Relaxed point defects in HfSnS3 (P21/m)

Each is one defect in a periodic cell, named by the atoms that it adds and removes. Nearby atoms may have rearranged, and its site needn't be the most stable one. Unless it was free, the lattice is the bulk crystal's, which may come from another functional.

One S vacancy (Hf12S35Sn12), relaxed in HSE06+D3(BJ):
59
Lattice="11.1982 0 0.6302 -6.7526 0 -11.6026 -13.421 11.0252 4.8561" pbc="T T T"
Hf -5.356 0.919 -10.965
S 3.377 0.919 -9.893
Sn -2.397 2.746 -9.894
S -4.936 2.752 -9.262
S -10.771 4.598 -8.495
S 0.303 0.919 -7.834
S -7.91 2.666 -7.166
Sn -2.133 4.61 -7.246
S -7.908 6.43 -7.219
Sn -2.213 0.919 -7.119
Hf -10.388 6.44 -6.774
Hf 0.781 2.792 -6.183
S -12.878 6.459 -6.207
S -5.094 4.473 -6.15
S -5.066 8.266 -6.108
S -12.871 10.079 -6.138
S -1.666 2.804 -5.478
Hf -7.561 4.587 -5.499
Hf -7.56 8.263 -5.465
S -10.033 8.265 -5.034
Sn -15.818 10.117 -5.038
Hf 3.406 0.919 -4.707
Sn -4.715 2.513 -4.469
Sn -4.589 6.353 -4.466
S 1.042 0.919 -4.363
S 1.159 4.59 -4.421
S -7.126 6.405 -3.796
S -7.159 10.11 -3.776
S 4.006 2.768 -3.119
S -12.994 8.264 -3.009
S -1.848 0.919 -2.351
S -1.789 4.587 -2.369
Sn -4.338 4.509 -1.872
Sn -4.356 8.252 -1.759
S -10.131 6.433 -1.733
S -10.133 10.197 -1.68
Hf -12.64 10.071 -1.327
S 1.065 2.765 -1.096
Sn 6.822 0.919 -1.043
Hf -1.403 2.757 -0.668
Hf -1.412 6.423 -0.658
S -7.317 8.39 -0.663
S -15.087 10.058 -0.622
S -3.903 6.404 -0.09
S 3.876 0.919 -0.028
S -3.895 2.784 -0.022
S 3.909 4.597 0.008
Hf -9.784 8.276 -0.012
Hf 1.415 4.6 0.651
Sn -6.811 6.51 1.02
Sn -6.937 10.35 1.017
S -1.058 4.597 1.083
S -1.064 8.273 1.066
S -9.415 10.094 1.737
S 1.85 6.457 2.321
S -4.012 8.275 3.117
Sn -6.561 8.354 3.614
S -12.356 10.098 3.76
Hf -3.626 10.105 4.818
